Relaxed structures from a DFT study of Sn at the Σ19 (116)[1-10] symmetric tilt grain boundary in bcc Mo

They can include metastable forms and reference structures, such as a clean host or a free molecule. Learned potentials proposed many of the starting structures, and made any amorphous part.

A slab (Mo107Sn), relaxed in r2SCAN with the first 14 atoms held:
108
Lattice="4.4559 6.867 0 -4.4559 6.867 0 0 0 39.98" pbc="T T F"
Mo -1.113 6.954 18.646
Mo 3.343 6.954 18.646
Mo 1.115 4.88 19.193
Mo 1.115 11.747 19.193
Mo -1.113 2.616 19.312
Mo -1.113 9.483 19.312
Mo 1.115 2.745 20.704
Mo -1.113 4.949 20.741
Mo 1.115 9.612 20.704
Mo -1.113 11.816 20.741
Mo -3.341 7.062 21.288
Mo 1.115 7.062 21.288
Mo -1.113 2.389 22.086
Mo -1.113 9.256 22.086
Mo -1.113 4.183 6.5
Mo -1.113 11.05 6.5
Mo 1.115 1.938 6.999
Mo 1.115 8.805 6.999
Mo -1.113 6.528 7.423
Mo 3.343 6.528 7.424
Mo 1.115 4.438 7.795
Mo 1.115 11.305 7.795
Mo -1.113 2.32 8.276
Mo -1.113 9.187 8.275
Mo -3.341 7.007 8.816
Mo 1.115 7.007 8.816
Mo -1.113 4.847 9.397
Mo -1.113 11.714 9.397
Mo 1.115 2.679 9.897
Mo 1.115 9.546 9.897
Mo -1.113 7.367 10.406
Mo 3.343 7.367 10.406
Mo -3.341 5.195 10.884
Mo 1.115 5.195 10.884
Mo -1.113 3.016 11.396
Mo -1.113 9.883 11.396
Mo -3.341 7.715 11.907
Mo 1.115 7.715 11.907
Mo -1.113 5.553 12.44
Mo 3.343 5.553 12.44
Mo 1.115 3.392 12.954
Mo 1.115 10.259 12.954
Mo -1.113 8.08 13.436
Mo 3.343 8.08 13.436
Mo -3.341 5.921 13.975
Mo 1.115 5.921 13.975
Mo -1.113 3.748 14.469
Mo -1.113 10.615 14.47
Mo -3.341 8.435 14.959
Mo 1.115 8.435 14.959
Mo -1.113 6.269 15.511
Mo 3.343 6.269 15.511
Mo 1.115 4.115 16.023
Mo 1.115 10.982 16.023
Mo -1.113 1.903 16.448
Mo -1.113 8.77 16.448
Mo -3.341 6.63 17.088
Mo 1.115 6.63 17.088
Mo -1.113 4.503 17.547
Mo -1.113 11.37 17.549
Mo 1.115 2.261 17.933
Mo 1.115 9.128 17.933
Mo 1.116 4.636 22.43
Mo 1.115 11.504 22.43
Mo -1.112 6.746 22.876
Mo 3.343 6.746 22.875
Mo 1.116 2.019 23.543
Mo 1.115 8.886 23.543
Mo -1.112 4.235 23.956
Mo -1.112 11.1 23.963
Mo -3.341 6.385 24.459
Mo 1.116 6.385 24.459
Mo -1.112 8.545 25.029
Mo 3.344 8.543 25.034
Mo 1.117 3.862 25.506
Mo 1.115 10.729 25.506
Mo -1.112 6.034 26.004
Mo 3.344 6.034 26.001
Mo -3.338 8.192 26.543
Mo 1.115 8.192 26.543
Mo -1.112 3.5 27.023
Mo -1.112 10.364 27.05
Mo -3.338 5.663 27.541
Mo 1.115 5.663 27.541
Mo -1.111 7.819 28.069
Mo 3.345 7.819 28.079
Mo 1.125 3.126 28.576
Mo 1.108 9.993 28.576
Mo -1.111 5.298 29.087
Mo 3.345 5.301 29.092
Mo -3.343 7.478 29.569
Mo 1.121 7.478 29.569
Mo -1.111 2.808 30.073
Mo -1.111 9.634 30.143
Mo 1.114 4.965 30.59
Mo 1.12 11.831 30.59
Mo -1.111 7.087 31.139
Mo 3.345 7.11 31.163
Mo 1.08 2.435 31.671
Mo 1.154 9.302 31.671
Mo -1.111 11.471 32.137
Mo -1.111 4.532 32.207
Mo -3.317 6.637 32.569
Mo 1.095 6.637 32.569
Mo -1.111 2.057 32.971
Mo 1.167 4.24 33.459
Sn -1.111 8.81 33.465
Mo 1.068 11.108 33.459

A slab (Mo108Sn), relaxed in r2SCAN with the first 14 atoms held:
109
Lattice="4.4559 6.867 0 -4.4559 6.867 0 0 0 39.98" pbc="T T F"
Mo -1.113 6.954 18.646
Mo 3.343 6.954 18.646
Mo 1.115 4.88 19.193
Mo 1.115 11.747 19.193
Mo -1.113 2.616 19.312
Mo -1.113 9.483 19.312
Mo 1.115 2.745 20.704
Mo -1.113 4.949 20.741
Mo 1.115 9.612 20.704
Mo -1.113 11.816 20.741
Mo -3.341 7.062 21.288
Mo 1.115 7.062 21.288
Mo -1.113 2.389 22.086
Mo -1.113 9.256 22.086
Mo -1.113 4.168 6.502
Mo -1.113 11.035 6.502
Mo 1.115 1.924 7.001
Mo 1.115 8.791 7.001
Mo -1.113 6.514 7.425
Mo 3.343 6.514 7.425
Mo 1.115 4.424 7.797
Mo 1.115 11.291 7.797
Mo -1.113 2.306 8.277
Mo -1.113 9.173 8.277
Mo -3.341 6.993 8.817
Mo 1.115 6.993 8.817
Mo -1.113 4.834 9.398
Mo -1.113 11.701 9.398
Mo 1.115 2.666 9.898
Mo 1.115 9.533 9.898
Mo -1.113 7.354 10.407
Mo 3.343 7.354 10.407
Mo -3.341 5.182 10.885
Mo 1.115 5.182 10.885
Mo -1.113 3.004 11.397
Mo -1.113 9.871 11.397
Mo -3.341 7.703 11.909
Mo 1.115 7.703 11.909
Mo -1.113 5.542 12.441
Mo 3.343 5.542 12.441
Mo 1.115 3.381 12.954
Mo 1.115 10.248 12.955
Mo -1.113 8.07 13.437
Mo 3.343 8.07 13.437
Mo -3.341 5.912 13.975
Mo 1.115 5.912 13.975
Mo -1.113 3.739 14.47
Mo -1.113 10.606 14.47
Mo -3.341 8.427 14.96
Mo 1.115 8.427 14.96
Mo -1.113 6.262 15.511
Mo 3.343 6.262 15.511
Mo 1.115 4.109 16.024
Mo 1.115 10.975 16.024
Mo -1.113 1.897 16.449
Mo -1.113 8.764 16.449
Mo -3.341 6.625 17.088
Mo 1.115 6.625 17.088
Mo -1.113 4.499 17.548
Mo -1.113 11.366 17.548
Mo 1.115 2.257 17.934
Mo 1.115 9.124 17.933
Mo 1.115 4.636 22.433
Mo 1.115 11.505 22.433
Mo -1.113 6.748 22.876
Mo 3.343 6.748 22.876
Mo 1.115 2.022 23.544
Mo 1.115 8.889 23.543
Mo -1.113 4.237 23.961
Mo -1.112 11.103 23.961
Mo -3.341 6.387 24.461
Mo 1.115 6.386 24.461
Mo -1.114 8.546 25.033
Mo 3.344 8.546 25.033
Mo 1.115 3.864 25.514
Mo 1.115 10.731 25.511
Mo -1.113 6.037 26.003
Mo 3.344 6.037 26.003
Mo -3.341 8.196 26.546
Mo 1.115 8.193 26.537
Mo -1.113 3.509 27.03
Mo -1.112 10.375 27.03
Mo -3.34 5.673 27.537
Mo 1.115 5.668 27.539
Mo -1.115 7.825 28.078
Mo 3.346 7.825 28.078
Mo 1.115 3.124 28.599
Mo 1.115 9.997 28.575
Mo -1.112 5.303 29.096
Mo 3.343 5.303 29.096
Mo -3.34 7.465 29.598
Mo 1.115 7.472 29.56
Mo -1.116 2.784 30.092
Mo -1.109 9.651 30.092
Mo 1.115 4.973 30.596
Mo 1.115 11.811 30.575
Mo -1.121 7.115 31.165
Mo 3.352 7.115 31.165
Mo 1.115 2.442 31.717
Mo 1.115 9.293 31.659
Mo -1.098 4.557 32.166
Mo -1.127 11.424 32.166
Mo 1.115 6.721 32.538
Mo -3.34 6.603 32.613
Mo -1.162 2.103 33.037
Mo -1.062 8.97 33.037
Mo 1.115 4.286 33.493
Mo 1.116 11.078 33.486
Sn -3.34 8.534 34.645

A slab (Mo107Sn), relaxed in r2SCAN with the first 14 atoms held:
108
Lattice="4.4559 6.867 0 -4.4559 6.867 0 0 0 39.98" pbc="T T F"
Mo -1.113 6.954 18.646
Mo 3.343 6.954 18.646
Mo 1.115 4.88 19.193
Mo 1.115 11.747 19.193
Mo -1.113 2.616 19.312
Mo -1.113 9.483 19.312
Mo 1.115 2.745 20.704
Mo -1.113 4.949 20.741
Mo 1.115 9.612 20.704
Mo -1.113 11.816 20.741
Mo -3.341 7.062 21.288
Mo 1.115 7.062 21.288
Mo -1.113 2.389 22.086
Mo -1.113 9.256 22.086
Mo -1.113 4.085 6.53
Mo -1.113 10.644 6.46
Mo 1.179 2.105 6.949
Mo 1.051 8.972 6.949
Sn 3.343 6.619 6.977
Mo -1.113 6.525 7.435
Mo 1.143 4.467 7.795
Mo 1.087 11.334 7.795
Mo -1.113 2.344 8.307
Mo -1.113 9.123 8.359
Mo -3.308 7.008 8.861
Mo 1.082 7.008 8.861
Mo -1.113 4.851 9.388
Mo -1.113 11.681 9.358
Mo 1.105 2.679 9.889
Mo 1.125 9.546 9.889
Mo 3.343 7.343 10.355
Mo -1.113 7.354 10.431
Mo -3.339 5.191 10.89
Mo 1.113 5.191 10.89
Mo -1.113 3.01 11.394
Mo -1.113 9.882 11.409
Mo -3.347 7.714 11.924
Mo 1.121 7.714 11.924
Mo -1.113 5.552 12.431
Mo 3.343 5.552 12.431
Mo 1.115 3.39 12.95
Mo 1.115 10.257 12.95
Mo -1.113 8.072 13.445
Mo 3.343 8.073 13.424
Mo -3.345 5.918 13.98
Mo 1.12 5.918 13.98
Mo -1.113 3.742 14.469
Mo -1.113 10.611 14.47
Mo -3.342 8.433 14.966
Mo 1.117 8.433 14.966
Mo -1.113 6.268 15.507
Mo 3.343 6.267 15.509
Mo 1.114 4.112 16.025
Mo 1.116 10.979 16.025
Mo -1.113 1.9 16.445
Mo -1.113 8.77 16.449
Mo -3.341 6.629 17.09
Mo 1.115 6.629 17.09
Mo -1.113 4.501 17.549
Mo -1.113 11.371 17.546
Mo 1.114 2.261 17.935
Mo 1.116 9.128 17.935
Mo 1.115 4.636 22.432
Mo 1.115 11.503 22.432
Mo -1.113 6.748 22.876
Mo 3.343 6.748 22.876
Mo 1.115 2.021 23.544
Mo 1.115 8.888 23.544
Mo -1.113 4.237 23.96
Mo -1.113 11.104 23.96
Mo -3.341 6.386 24.46
Mo 1.115 6.386 24.46
Mo -1.113 8.546 25.034
Mo 3.343 8.545 25.033
Mo 1.115 3.864 25.512
Mo 1.115 10.731 25.512
Mo -1.113 6.035 26.004
Mo 3.343 6.035 26.004
Mo -3.341 8.193 26.546
Mo 1.115 8.193 26.546
Mo -1.113 3.505 27.029
Mo -1.113 10.372 27.029
Mo -3.341 5.667 27.539
Mo 1.115 5.667 27.539
Mo -1.113 7.827 28.076
Mo 3.343 7.827 28.076
Mo 1.115 3.128 28.585
Mo 1.115 9.995 28.585
Mo -1.113 5.306 29.096
Mo 3.343 5.306 29.097
Mo -3.341 7.478 29.575
Mo 1.115 7.478 29.575
Mo -1.113 2.79 30.085
Mo -1.113 9.657 30.085
Mo 1.115 4.957 30.584
Mo 1.115 11.824 30.584
Mo -1.113 7.116 31.167
Mo 3.343 7.116 31.167
Mo 1.115 2.429 31.706
Mo 1.115 9.296 31.706
Mo -1.113 4.548 32.185
Mo -1.113 11.415 32.185
Mo -3.341 6.637 32.557
Mo 1.115 6.637 32.557
Mo -1.113 2.054 32.983
Mo -1.113 8.921 32.983
Mo 1.115 4.291 33.481
Mo 1.115 11.158 33.481
